Relaxed surfaces of KNb3O8 (P21/m)

Miller indices refer to the conventional cell with roughly a = 10.4 Å, b = 3.8 Å, c = 9.2 Å, beta = 99.8°. A slab's termination, or an adsorbate's site, needn't be the most stable one. Unless it was free, the lattice is the bulk crystal's, which may come from another functional.

A (001) slab (2 K, 6 Nb and 16 O atoms), relaxed in r2SCAN:
24
Lattice="3.8219 0 0 0 10.4607 0 0 0 24.9655" pbc="T T F"
K 0.955 2.895 8.188
O 2.866 4.801 8.573
O 2.866 1.416 9.269
Nb 2.866 5.249 10.272
O 2.866 7.299 10.296
O 0.955 5.391 10.881
Nb 2.866 1.557 11.027
O 2.866 3.49 11.021
O 2.866 9.946 11.396
O 0.955 1.515 11.551
Nb 2.866 8.232 11.876
O 0.955 7.846 12.35
O 2.866 5.914 12.615
Nb 0.955 5.528 13.089
O 2.866 1.785 13.415
O 0.955 3.813 13.569
Nb 0.955 1.742 13.939
O 0.955 10.27 13.945
O 2.866 8.369 14.084
O 0.955 6.461 14.669
Nb 0.955 8.511 14.693
O 0.955 1.883 15.697
O 0.955 8.959 16.393
K 2.866 0.405 16.777

A (001) slab with OH added as an adsorbate (1 H, 4 K, 12 Nb and 33 O atoms, net moment 1 μB), relaxed in r2SCAN with the first 24 atoms held:
50
Lattice="7.6438 0 0 0 10.4607 0 0 0 24.9655" pbc="T T F"
K 0.955 2.895 6.938
K 4.777 2.895 6.938
O 2.866 4.801 7.323
O 6.688 4.801 7.323
O 2.866 1.416 8.019
O 6.688 1.416 8.019
Nb 2.866 5.249 9.022
Nb 6.688 5.249 9.022
O 2.866 7.299 9.046
O 6.688 7.299 9.046
O 0.955 5.391 9.631
O 4.777 5.391 9.631
Nb 2.866 1.557 9.777
Nb 6.688 1.557 9.777
O 2.866 3.49 9.771
O 6.688 3.49 9.771
O 2.866 9.946 10.146
O 6.688 9.946 10.146
O 0.955 1.515 10.301
O 4.777 1.515 10.301
Nb 2.866 8.232 10.626
Nb 6.688 8.232 10.626
O 0.955 7.846 11.1
O 4.777 7.846 11.1
O 2.866 5.912 11.364
O 6.688 5.912 11.364
Nb 0.956 5.524 11.835
Nb 4.777 5.527 11.842
O 2.864 1.786 12.154
O 6.691 1.786 12.153
O 0.955 3.809 12.304
O 4.777 3.812 12.325
Nb 0.955 1.721 12.662
Nb 4.777 1.734 12.693
O 0.956 10.274 12.697
O 4.777 10.266 12.674
O 2.863 8.369 12.832
O 6.691 8.369 12.832
O 0.955 6.453 13.423
O 4.777 6.463 13.419
Nb 0.955 8.497 13.449
Nb 4.777 8.518 13.444
O 0.955 1.922 14.429
O 4.777 1.867 14.446
O 0.955 8.94 15.143
O 4.777 8.963 15.139
K 2.858 0.412 15.651
K 6.696 0.412 15.653
H 0.954 2.964 16.368
O 0.955 2.054 16.698

A (001) slab (4 K, 12 Nb and 32 O atoms), relaxed in HSE06+D4 with the first 24 atoms held:
48
Lattice="7.6438 0 0 0 10.4607 0 0 0 24.9655" pbc="T T F"
K 0.955 2.895 6.938
K 4.777 2.895 6.938
O 2.866 4.801 7.323
O 6.688 4.801 7.323
O 2.866 1.416 8.019
O 6.688 1.416 8.019
Nb 2.866 5.249 9.022
Nb 6.688 5.249 9.022
O 2.866 7.299 9.046
O 6.688 7.299 9.046
O 0.955 5.391 9.631
O 4.777 5.391 9.631
Nb 2.866 1.557 9.777
Nb 6.688 1.557 9.777
O 2.866 3.49 9.771
O 6.688 3.49 9.771
O 2.866 9.946 10.146
O 6.688 9.946 10.146
O 0.955 1.515 10.301
O 4.777 1.515 10.301
Nb 2.866 8.232 10.626
Nb 6.688 8.232 10.626
O 0.955 7.846 11.1
O 4.777 7.846 11.1
O 2.866 5.908 11.345
O 6.688 5.908 11.345
Nb 0.955 5.525 11.817
Nb 4.777 5.525 11.817
O 2.866 1.786 12.136
O 6.688 1.786 12.136
O 0.955 3.823 12.297
O 4.777 3.823 12.297
Nb 0.955 1.743 12.644
Nb 4.777 1.743 12.644
O 0.955 10.276 12.664
O 4.777 10.276 12.664
O 2.866 8.377 12.795
O 6.688 8.377 12.795
O 0.955 6.473 13.372
O 4.777 6.473 13.372
Nb 0.955 8.52 13.391
Nb 4.777 8.52 13.391
O 0.955 1.879 14.387
O 4.777 1.879 14.387
O 0.955 8.958 15.078
O 4.777 8.958 15.078
K 2.866 0.416 15.495
K 6.688 0.416 15.495

A (001) slab with OH added as an adsorbate (1 H, 4 K, 12 Nb and 33 O atoms, net moment 1 μB), relaxed in HSE06+D4 with the first 24 atoms held:
50
Lattice="7.6438 0 0 0 10.4607 0 0 0 24.9655" pbc="T T F"
K 0.955 2.895 6.938
K 4.777 2.895 6.938
O 2.866 4.801 7.323
O 6.688 4.801 7.323
O 2.866 1.416 8.019
O 6.688 1.416 8.019
Nb 2.866 5.249 9.022
Nb 6.688 5.249 9.022
O 2.866 7.299 9.046
O 6.688 7.299 9.046
O 0.955 5.391 9.631
O 4.777 5.391 9.631
Nb 2.866 1.557 9.777
Nb 6.688 1.557 9.777
O 2.866 3.49 9.771
O 6.688 3.49 9.771
O 2.866 9.946 10.146
O 6.688 9.946 10.146
O 0.955 1.515 10.301
O 4.777 1.515 10.301
Nb 2.866 8.232 10.626
Nb 6.688 8.232 10.626
O 0.955 7.846 11.1
O 4.777 7.846 11.1
O 2.866 5.907 11.345
O 6.689 5.907 11.345
Nb 0.956 5.521 11.813
Nb 4.777 5.523 11.819
O 2.865 1.783 12.126
O 6.69 1.783 12.126
O 0.955 3.818 12.282
O 4.777 3.82 12.301
Nb 0.955 1.721 12.62
Nb 4.777 1.734 12.649
O 0.956 10.279 12.672
O 4.777 10.271 12.653
O 2.863 8.375 12.794
O 6.691 8.376 12.794
O 0.955 6.463 13.377
O 4.777 6.472 13.372
Nb 0.955 8.505 13.399
Nb 4.777 8.523 13.395
O 0.955 1.92 14.37
O 4.777 1.87 14.388
O 0.955 8.933 15.082
O 4.777 8.952 15.08
K 2.862 0.415 15.605
K 6.692 0.415 15.606
H 0.954 3.004 16.267
O 0.955 2.112 16.645
